Relaxed surfaces of Mg2Ti4O9 (P-3)

Miller indices refer to the conventional cell with roughly a = 5.1 Å, c = 13.8 Å. A slab's termination, or an adsorbate's site, needn't be the most stable one. Unless it was free, the lattice is the bulk crystal's, which may come from another functional.

A (0001) slab (16 Mg, 72 O and 32 Ti atoms), relaxed in RPBE with the first 84 atoms held:
120
Lattice="5.138 0 0 0.0032 17.8062 0 0 0 28.2746" pbc="T T F"
Mg 0.005 2.976 6.703
Mg 2.563 7.439 6.706
Mg 0.007 11.879 6.703
Mg 2.565 16.342 6.706
O 3.543 0.143 7.048
O 3.472 5.787 7.038
O 0.68 7.47 7.049
O 3.545 9.046 7.048
O 3.474 14.69 7.038
O 0.682 16.373 7.049
O 0.909 1.33 7.062
O 3.264 3.022 7.056
O 0.971 4.589 7.059
O 0.91 10.233 7.062
O 3.265 11.925 7.056
O 0.972 13.492 7.059
Ti 2.573 1.503 7.996
Ti 5.131 5.942 7.967
Ti 2.574 10.406 7.996
Ti 5.132 14.845 7.967
Ti 5.127 0.014 8.228
Ti 2.583 4.464 8.241
Ti 5.129 8.917 8.228
Ti 2.584 13.368 8.241
O 1.751 0.107 9.336
O 1.782 2.9 9.345
O 4.315 4.58 9.349
O 1.602 5.924 9.334
O 4.36 7.343 9.342
O 1.753 9.01 9.336
O 1.783 11.804 9.345
O 4.316 13.483 9.349
O 1.603 14.827 9.334
O 4.362 16.246 9.342
O 4.176 1.476 9.356
O 4.178 10.379 9.356
Ti 0.012 2.979 10.372
Ti 2.56 7.434 10.355
Ti 0.014 11.882 10.372
Ti 2.561 16.337 10.355
Ti 2.557 1.497 10.685
Ti 0.011 5.945 10.702
Ti 2.559 10.4 10.685
Ti 0.013 14.848 10.702
O 0.787 1.575 11.712
O 3.531 2.999 11.701
O 0.818 4.368 11.721
O 3.348 6.035 11.715
O 0.969 7.454 11.723
O 3.394 8.798 11.708
O 0.789 10.478 11.712
O 3.533 11.903 11.701
O 0.819 13.271 11.721
O 3.35 14.938 11.715
O 0.971 16.357 11.723
O 3.396 17.701 11.708
Ti 5.127 0.022 12.657
Ti 2.58 4.453 12.665
Ti 5.129 8.925 12.657
Ti 2.581 13.357 12.665
Ti 5.137 2.975 13.165
Ti 2.572 7.427 13.202
Ti 5.139 11.878 13.165
Ti 2.574 16.33 13.202
O 4.425 1.404 14.014
O 1.715 3.145 14.007
O 4.132 4.376 14.018
O 1.861 5.865 14.018
O 4.28 7.596 14.022
O 1.572 8.828 14.01
O 4.426 10.307 14.014
O 1.716 12.048 14.007
O 4.133 13.279 14.018
O 1.863 14.768 14.018
O 4.282 16.499 14.022
O 1.574 17.731 14.01
Mg 2.569 1.496 14.955
Mg 5.138 5.94 14.957
Mg 2.57 10.399 14.955
Mg 5.139 14.843 14.957
Mg 5.136 0.009 15.583
Mg 2.572 4.458 15.582
Mg 5.138 8.912 15.583
Mg 2.574 13.361 15.582
O 3.292 0.059 16.531
O 0.967 1.581 16.527
O 3.448 2.835 16.529
O 0.726 4.51 16.528
O 3.537 6.033 16.531
O 0.879 7.288 16.53
O 3.294 8.962 16.531
O 0.969 10.484 16.527
O 3.449 11.738 16.529
O 0.727 13.413 16.528
O 3.538 14.936 16.531
O 0.881 16.191 16.53
Ti 0.002 2.976 17.403
Ti 2.569 7.427 17.407
Ti 0.003 11.879 17.403
Ti 2.571 16.33 17.407
Ti 2.57 1.491 17.942
Ti 5.138 5.944 17.943
Ti 2.571 10.394 17.942
Ti 5.14 14.847 17.943
O 4.221 1.669 18.766
O 1.59 2.834 18.765
O 4.467 4.424 18.766
O 1.652 6.121 18.767
O 4.16 7.285 18.769
O 1.898 8.876 18.769
O 4.223 10.572 18.766
O 1.591 11.737 18.765
O 4.468 13.327 18.766
O 1.654 15.024 18.767
O 4.161 16.188 18.769
O 1.9 17.779 18.769
Mg 5.137 0.008 19.041
Mg 2.569 4.459 19.039
Mg 5.139 8.911 19.041
Mg 2.571 13.362 19.039

A (0001) slab with H added as an adsorbate (1 H, 16 Mg, 72 O and 32 Ti atoms), relaxed in RPBE with the first 84 atoms held:
121
Lattice="5.138 0 0 0.0032 17.8062 0 0 0 28.2746" pbc="T T F"
Mg 5.137 0.008 6.732
Mg 2.569 4.459 6.735
Mg 5.139 8.911 6.732
Mg 2.571 13.362 6.735
O 4.226 1.666 7.035
O 1.589 2.841 7.036
O 4.461 4.421 7.036
O 1.658 6.118 7.035
O 4.16 7.292 7.034
O 1.892 8.872 7.034
O 4.228 10.569 7.035
O 1.591 11.744 7.036
O 4.463 13.324 7.036
O 1.66 15.021 7.035
O 4.161 16.195 7.034
O 1.894 17.775 7.034
Ti 2.569 1.491 7.854
Ti 5.138 5.944 7.854
Ti 2.571 10.394 7.854
Ti 5.14 14.847 7.854
Ti 0.001 2.976 8.406
Ti 2.569 7.427 8.403
Ti 0.003 11.879 8.406
Ti 2.57 16.331 8.403
O 3.265 0.076 9.277
O 0.994 1.596 9.279
O 3.446 2.804 9.278
O 0.7 4.527 9.28
O 3.564 6.047 9.277
O 0.878 7.257 9.279
O 3.266 8.979 9.277
O 0.996 10.499 9.279
O 3.447 11.707 9.278
O 0.701 13.43 9.28
O 3.566 14.95 9.277
O 0.879 16.16 9.279
Mg 5.136 0.009 10.191
Mg 2.572 4.458 10.192
Mg 5.138 8.912 10.191
Mg 2.574 13.361 10.192
Mg 2.569 1.496 10.82
Mg 5.138 5.94 10.818
Mg 2.57 10.399 10.82
Mg 5.139 14.843 10.818
O 4.425 1.404 11.761
O 1.715 3.145 11.768
O 4.132 4.376 11.756
O 1.861 5.865 11.757
O 4.28 7.596 11.752
O 1.572 8.828 11.765
O 4.426 10.307 11.761
O 1.716 12.048 11.768
O 4.133 13.279 11.756
O 1.863 14.768 11.757
O 4.282 16.499 11.752
O 1.574 17.731 11.765
Ti 5.137 2.975 12.61
Ti 2.572 7.427 12.573
Ti 5.139 11.878 12.61
Ti 2.574 16.33 12.573
Ti 5.127 0.022 13.117
Ti 2.58 4.453 13.109
Ti 5.129 8.925 13.117
Ti 2.581 13.357 13.109
O 0.787 1.575 14.063
O 3.531 2.999 14.074
O 0.818 4.368 14.053
O 3.348 6.035 14.059
O 0.969 7.454 14.051
O 3.394 8.798 14.066
O 0.789 10.478 14.063
O 3.533 11.903 14.074
O 0.819 13.271 14.053
O 3.35 14.938 14.059
O 0.971 16.357 14.051
O 3.396 17.701 14.066
Ti 2.557 1.497 15.09
Ti 0.011 5.945 15.072
Ti 2.559 10.4 15.09
Ti 0.013 14.848 15.072
Ti 0.012 2.979 15.402
Ti 2.56 7.434 15.42
Ti 0.014 11.882 15.402
Ti 2.561 16.337 15.42
O 1.737 0.073 16.427
O 4.211 1.479 16.428
O 1.751 2.924 16.435
O 4.305 4.543 16.425
O 1.636 5.94 16.424
O 4.313 7.364 16.419
O 1.754 8.976 16.434
O 4.198 10.361 16.392
O 1.782 11.828 16.4
O 4.304 13.458 16.389
O 1.631 14.863 16.428
O 4.333 16.262 16.416
Ti 2.575 4.479 17.576
Ti 5.135 8.995 17.612
Ti 2.593 13.32 17.605
Ti 5.127 17.786 17.583
Ti 2.566 1.492 17.745
Ti 5.127 5.968 17.75
Ti 2.581 10.445 17.764
Ti 0.011 14.777 17.774
O 0.894 10.298 18.643
O 3.357 11.926 18.646
O 0.963 13.419 18.637
O 3.526 0.119 18.704
O 0.902 1.317 18.699
O 3.254 3.017 18.702
O 0.958 4.601 18.699
O 3.463 5.805 18.714
O 0.684 7.489 18.684
O 3.54 9.059 18.715
O 3.475 14.685 18.701
O 0.68 16.342 18.704
Mg 0.003 2.976 19.052
Mg 2.56 7.46 19.111
Mg 2.558 16.314 19.118
Mg 0.018 11.88 19.69
H 0.035 11.883 21.433

A (0001) slab with H added as an adsorbate (1 H, 16 Mg, 72 O and 32 Ti atoms), relaxed in RPBE with the first 84 atoms held:
121
Lattice="5.138 0 0 0.0032 17.8062 0 0 0 28.2746" pbc="T T F"
Mg 5.137 0.008 6.732
Mg 2.569 4.459 6.735
Mg 5.139 8.911 6.732
Mg 2.571 13.362 6.735
O 4.226 1.666 7.035
O 1.589 2.841 7.036
O 4.461 4.421 7.036
O 1.658 6.118 7.035
O 4.16 7.292 7.034
O 1.892 8.872 7.034
O 4.228 10.569 7.035
O 1.591 11.744 7.036
O 4.463 13.324 7.036
O 1.66 15.021 7.035
O 4.161 16.195 7.034
O 1.894 17.775 7.034
Ti 2.569 1.491 7.854
Ti 5.138 5.944 7.854
Ti 2.571 10.394 7.854
Ti 5.14 14.847 7.854
Ti 0.001 2.976 8.406
Ti 2.569 7.427 8.403
Ti 0.003 11.879 8.406
Ti 2.57 16.331 8.403
O 3.265 0.076 9.277
O 0.994 1.596 9.279
O 3.446 2.804 9.278
O 0.7 4.527 9.28
O 3.564 6.047 9.277
O 0.878 7.257 9.279
O 3.266 8.979 9.277
O 0.996 10.499 9.279
O 3.447 11.707 9.278
O 0.701 13.43 9.28
O 3.566 14.95 9.277
O 0.879 16.16 9.279
Mg 5.136 0.009 10.191
Mg 2.572 4.458 10.192
Mg 5.138 8.912 10.191
Mg 2.574 13.361 10.192
Mg 2.569 1.496 10.82
Mg 5.138 5.94 10.818
Mg 2.57 10.399 10.82
Mg 5.139 14.843 10.818
O 4.425 1.404 11.761
O 1.715 3.145 11.768
O 4.132 4.376 11.756
O 1.861 5.865 11.757
O 4.28 7.596 11.752
O 1.572 8.828 11.765
O 4.426 10.307 11.761
O 1.716 12.048 11.768
O 4.133 13.279 11.756
O 1.863 14.768 11.757
O 4.282 16.499 11.752
O 1.574 17.731 11.765
Ti 5.137 2.975 12.61
Ti 2.572 7.427 12.573
Ti 5.139 11.878 12.61
Ti 2.574 16.33 12.573
Ti 5.127 0.022 13.117
Ti 2.58 4.453 13.109
Ti 5.129 8.925 13.117
Ti 2.581 13.357 13.109
O 0.787 1.575 14.063
O 3.531 2.999 14.074
O 0.818 4.368 14.053
O 3.348 6.035 14.059
O 0.969 7.454 14.051
O 3.394 8.798 14.066
O 0.789 10.478 14.063
O 3.533 11.903 14.074
O 0.819 13.271 14.053
O 3.35 14.938 14.059
O 0.971 16.357 14.051
O 3.396 17.701 14.066
Ti 2.557 1.497 15.09
Ti 0.011 5.945 15.072
Ti 2.559 10.4 15.09
Ti 0.013 14.848 15.072
Ti 0.012 2.979 15.402
Ti 2.56 7.434 15.42
Ti 0.014 11.882 15.402
Ti 2.561 16.337 15.42
O 4.233 1.499 16.438
O 1.773 2.943 16.427
O 4.306 4.535 16.424
O 1.648 5.952 16.439
O 4.355 7.374 16.412
O 1.754 8.949 16.428
O 1.642 11.651 16.436
O 1.752 0.093 16.478
O 4.21 10.485 16.525
O 4.589 13.342 16.539
O 1.576 15.086 16.47
O 4.17 16.216 16.586
Ti 2.586 4.477 17.578
Ti 5.122 8.85 17.649
Ti 0.052 0.088 17.739
Ti 2.614 1.57 17.73
Ti 5.133 5.935 17.73
Ti 2.51 10.387 17.744
Ti 0.037 14.826 17.712
Mg 5.105 11.924 18.156
Mg 2.637 16.299 18.277
O 3.55 0.184 18.682
O 3.287 3.058 18.737
O 0.99 4.615 18.716
O 3.493 5.797 18.722
O 3.505 8.982 18.658
O 0.868 10.239 18.665
O 0.729 16.411 18.657
O 0.931 1.414 18.752
O 0.681 7.457 18.759
O 3.29 11.805 18.948
O 0.899 13.479 18.957
O 3.544 14.733 18.993
Mg 0.011 3.04 19.18
Mg 2.553 7.402 19.159
Ti 2.58 13.334 19.624
H 2.552 13.299 21.364

A (0001) slab (16 Mg, 72 O and 32 Ti atoms), relaxed in RPBE with the first 84 atoms held:
120
Lattice="5.138 0 0 0.0032 17.8062 0 0 0 28.2746" pbc="T T F"
Mg 5.137 0.008 6.732
Mg 2.569 4.459 6.735
Mg 5.139 8.911 6.732
Mg 2.571 13.362 6.735
O 4.226 1.666 7.035
O 1.589 2.841 7.036
O 4.461 4.421 7.036
O 1.658 6.118 7.035
O 4.16 7.292 7.034
O 1.892 8.872 7.034
O 4.228 10.569 7.035
O 1.591 11.744 7.036
O 4.463 13.324 7.036
O 1.66 15.021 7.035
O 4.161 16.195 7.034
O 1.894 17.775 7.034
Ti 2.569 1.491 7.854
Ti 5.138 5.944 7.854
Ti 2.571 10.394 7.854
Ti 5.14 14.847 7.854
Ti 0.001 2.976 8.406
Ti 2.569 7.427 8.403
Ti 0.003 11.879 8.406
Ti 2.57 16.331 8.403
O 3.265 0.076 9.277
O 0.994 1.596 9.279
O 3.446 2.804 9.278
O 0.7 4.527 9.28
O 3.564 6.047 9.277
O 0.878 7.257 9.279
O 3.266 8.979 9.277
O 0.996 10.499 9.279
O 3.447 11.707 9.278
O 0.701 13.43 9.28
O 3.566 14.95 9.277
O 0.879 16.16 9.279
Mg 5.136 0.009 10.191
Mg 2.572 4.458 10.192
Mg 5.138 8.912 10.191
Mg 2.574 13.361 10.192
Mg 2.569 1.496 10.82
Mg 5.138 5.94 10.818
Mg 2.57 10.399 10.82
Mg 5.139 14.843 10.818
O 4.425 1.404 11.761
O 1.715 3.145 11.768
O 4.132 4.376 11.756
O 1.861 5.865 11.757
O 4.28 7.596 11.752
O 1.572 8.828 11.765
O 4.426 10.307 11.761
O 1.716 12.048 11.768
O 4.133 13.279 11.756
O 1.863 14.768 11.757
O 4.282 16.499 11.752
O 1.574 17.731 11.765
Ti 5.137 2.975 12.61
Ti 2.572 7.427 12.573
Ti 5.139 11.878 12.61
Ti 2.574 16.33 12.573
Ti 5.127 0.022 13.117
Ti 2.58 4.453 13.109
Ti 5.129 8.925 13.117
Ti 2.581 13.357 13.109
O 0.787 1.575 14.063
O 3.531 2.999 14.074
O 0.818 4.368 14.053
O 3.348 6.035 14.059
O 0.969 7.454 14.051
O 3.394 8.798 14.066
O 0.789 10.478 14.063
O 3.533 11.903 14.074
O 0.819 13.271 14.053
O 3.35 14.938 14.059
O 0.971 16.357 14.051
O 3.396 17.701 14.066
Ti 2.557 1.497 15.09
Ti 0.011 5.945 15.072
Ti 2.559 10.4 15.09
Ti 0.013 14.848 15.072
Ti 0.012 2.979 15.402
Ti 2.56 7.434 15.42
Ti 0.014 11.882 15.402
Ti 2.561 16.337 15.42
O 1.738 0.074 16.438
O 4.213 1.482 16.431
O 1.757 2.928 16.436
O 4.306 4.532 16.43
O 1.645 5.94 16.436
O 4.325 7.375 16.432
O 1.738 8.978 16.438
O 4.215 10.387 16.432
O 1.76 11.831 16.435
O 4.308 13.436 16.429
O 1.646 14.842 16.436
O 4.326 16.278 16.432
Ti 5.13 0.011 17.578
Ti 2.578 4.467 17.575
Ti 5.135 8.913 17.576
Ti 2.577 13.369 17.572
Ti 2.569 1.501 17.748
Ti 5.139 5.943 17.746
Ti 5.139 14.847 17.748
Ti 2.57 10.405 17.751
O 3.54 0.143 18.717
O 0.911 1.329 18.712
O 3.257 3.016 18.716
O 0.973 4.596 18.712
O 3.482 5.783 18.719
O 0.683 7.466 18.713
O 3.542 9.047 18.715
O 0.913 10.234 18.714
O 3.258 11.92 18.717
O 0.974 13.498 18.712
O 3.483 14.685 18.718
O 0.684 16.368 18.713
Mg 0.004 2.98 19.046
Mg 2.567 7.433 19.047
Mg 0.004 11.884 19.049
Mg 2.569 16.335 19.047
